Relaxed structures: I41/amd MoB(001) on F-43m InAs(100)

4 cells of MoB(001) on 2 of InAs(100), with [100] along [001]; the film is strained by −2.3% and −2.3% in the plane and +2.1% along its normal. The learned potential PET-MAD placed the film on the substrate, for up to three pairs of terminations. DFT then relaxed up to 6 Å on each side of the interface, with the rest of the substrate held and the rest of the film rigid, and the same atoms of each slab alone.

The interface (16 As, 24 B, 16 In and 24 Mo atoms), relaxed in r2SCAN+rVV10:
80
Lattice="4.3047 4.3047 0 -4.3047 4.3047 0 0 0 50.4" pbc="T T F"
As 2.148 4.309 6.781
In 2.151 2.656 8.698
In 2.152 5.948 8.712
As 0.004 2.158 10.151
As -0.005 6.462 10.15
In -4.281 4.311 11.699
In -0.024 4.31 11.699
As -2.152 4.305 13.211
As 2.152 4.305 13.211
In -2.152 2.152 14.733
In 2.152 2.152 14.733
As 0 2.152 16.255
As 0 6.457 16.255
In 0 0 17.777
In 0 4.305 17.777
As -2.152 4.305 19.299
As 2.152 4.305 19.299
In -2.152 2.152 20.821
In 2.152 2.152 20.821
As 0 2.152 22.343
As 0 6.457 22.343
In 0 0 23.865
In 0 4.305 23.865
As -2.152 4.305 25.387
As 2.152 4.305 25.387
In -2.13 6.43 26.883
In 2.105 6.49 26.936
As 0.037 2.314 28.379
As -0.065 6.602 28.49
In -0.202 0.283 30.023
In 0.525 4.465 29.966
As -2.08 3.324 30.685
B -1.119 4.422 32.196
B 1.032 2.265 32.319
B 3.162 4.391 32.28
B 1.022 6.551 32.266
Mo -3.314 4.425 32.719
Mo 1.031 4.404 32.692
Mo -1.132 2.257 32.827
Mo -1.134 6.558 32.807
Mo 1.022 2.254 34.648
Mo -1.134 4.399 34.604
Mo 3.175 4.409 34.635
Mo 1.027 6.564 34.635
B -3.286 4.414 35.339
B 1.023 4.412 35.341
B -1.128 6.562 35.337
B -1.126 2.253 35.358
B -0.052 3.341 36.374
B -2.201 5.482 36.372
B 2.095 5.485 36.379
B -0.05 7.64 36.376
Mo -0.049 1.18 37.116
Mo -2.201 3.339 37.107
Mo 2.104 3.333 37.111
Mo -0.056 5.487 37.112
Mo -0.051 3.336 38.915
Mo -2.203 5.489 38.915
Mo 2.102 5.489 38.915
Mo -0.051 7.641 38.915
B -0.052 1.184 39.641
B -2.204 3.336 39.641
B 2.1 3.336 39.641
B -0.052 5.488 39.641
B -1.129 2.261 40.699
B -3.281 4.413 40.699
B 1.023 4.413 40.699
B -1.129 6.565 40.699
Mo 1.025 2.261 41.372
Mo -1.128 4.413 41.372
Mo 3.177 4.413 41.372
Mo 1.025 6.566 41.372
Mo -1.129 2.266 43.303
Mo -3.281 4.419 43.303
Mo 1.024 4.419 43.303
Mo -1.129 6.571 43.303
B 1.024 2.267 43.638
B -1.129 4.419 43.638
B 3.176 4.419 43.638
B 1.024 6.572 43.638

The strained slab of I41/amd MoB(001) alone (24 B and 24 Mo atoms), relaxed in r2SCAN+rVV10:
48
Lattice="4.3047 4.3047 0 -4.3047 4.3047 0 0 0 25.6" pbc="T T F"
B 1.028 2.308 7.13
B -1.124 4.46 7.131
B 3.181 4.46 7.13
B 1.029 6.613 7.13
Mo -1.124 2.308 7.551
Mo -3.276 4.46 7.551
Mo 1.028 4.46 7.55
Mo -1.124 6.613 7.55
Mo 1.028 2.308 9.424
Mo -1.124 4.46 9.424
Mo 3.18 4.46 9.424
Mo 1.028 6.612 9.424
B -1.124 2.308 10.118
B -3.276 4.46 10.118
B 1.028 4.46 10.118
B -1.124 6.612 10.118
B -0.048 3.384 11.17
B -2.2 5.536 11.17
B 2.104 5.536 11.17
B -0.048 7.689 11.17
Mo -0.048 1.232 11.898
Mo -2.2 3.384 11.898
Mo 2.104 3.384 11.898
Mo -0.048 5.536 11.898
Mo -0.048 3.384 13.706
Mo -2.2 5.536 13.706
Mo 2.105 5.536 13.706
Mo -0.048 7.688 13.706
B -0.049 1.231 14.432
B -2.201 3.383 14.432
B 2.103 3.383 14.432
B -0.049 5.536 14.432
B -1.126 2.308 15.49
B -3.278 4.46 15.49
B 1.026 4.46 15.49
B -1.126 6.613 15.49
Mo 1.028 2.308 16.163
Mo -1.124 4.461 16.163
Mo 3.18 4.461 16.163
Mo 1.028 6.613 16.163
Mo -1.125 2.314 18.094
Mo -3.278 4.466 18.094
Mo 1.027 4.466 18.094
Mo -1.125 6.618 18.094
B 1.027 2.314 18.429
B -1.125 4.467 18.429
B 3.179 4.467 18.429
B 1.027 6.619 18.429

The interface (16 As, 24 B, 16 In and 24 Mo atoms), relaxed in r2SCAN+rVV10:
80
Lattice="4.3047 4.3047 0 -4.3047 4.3047 0 0 0 50.4" pbc="T T F"
In -4.298 4.301 7.577
As -1.806 4.308 7.703
As 1.816 4.307 7.702
In -2.152 2.154 9.302
In 2.153 2.156 9.303
As 0 2.145 10.838
As 0 6.464 10.839
In 0 0 12.348
In 0 4.305 12.348
As -2.152 4.305 13.87
As 2.152 4.305 13.87
In -2.152 2.152 15.392
In 2.152 2.152 15.392
As 0 2.152 16.914
As 0 6.457 16.914
In 0 0 18.436
In 0 4.305 18.436
As -2.152 4.305 19.957
As 2.152 4.305 19.957
In -2.152 2.152 21.479
In 2.152 2.152 21.479
As 0 2.152 23.001
As 0 6.457 23.001
In 0 0 24.523
In 0 4.305 24.523
As 2.14 4.286 26.026
As -2.143 4.259 26.052
In 2.138 2.163 27.568
In 2.09 6.378 27.626
As 0.01 1.955 29.103
As 0.015 7.065 29.137
In -0.662 4.489 29.416
B -2.041 6.33 31.543
B 2.273 6.329 31.523
B 0.123 8.485 31.538
B 0.144 4.174 31.65
Mo 0.115 1.997 31.792
Mo 0.122 6.346 31.775
Mo -2.032 4.181 31.959
Mo 2.277 4.176 31.974
Mo -2.027 6.327 33.842
Mo 2.271 6.323 33.833
Mo 0.121 8.48 33.836
Mo 0.12 4.18 33.852
B 0.121 2.021 34.527
B -2.032 4.173 34.519
B 2.276 4.173 34.517
B 0.122 6.327 34.533
B 1.197 3.094 35.574
B -0.955 5.252 35.576
B 3.35 5.253 35.569
B 1.197 7.4 35.569
Mo -0.958 3.098 36.319
Mo -3.109 5.246 36.318
Mo 1.201 5.249 36.321
Mo -0.956 7.404 36.32
Mo 1.197 3.097 38.11
Mo -0.956 5.249 38.11
Mo 3.349 5.249 38.11
Mo 1.197 7.402 38.11
B -0.957 3.097 38.835
B -3.109 5.249 38.835
B 1.196 5.249 38.835
B -0.957 7.401 38.835
B 0.119 2.021 39.894
B -2.034 4.174 39.894
B 2.271 4.174 39.894
B 0.119 6.326 39.894
Mo 0.12 4.174 40.566
Mo -2.032 6.327 40.566
Mo 2.272 6.327 40.566
Mo 0.12 8.479 40.566
Mo 0.119 2.027 42.498
Mo -2.033 4.179 42.498
Mo 2.271 4.179 42.498
Mo 0.119 6.332 42.498
B 0.119 4.18 42.833
B -2.033 6.332 42.833
B 2.271 6.332 42.833
B 0.119 8.485 42.833
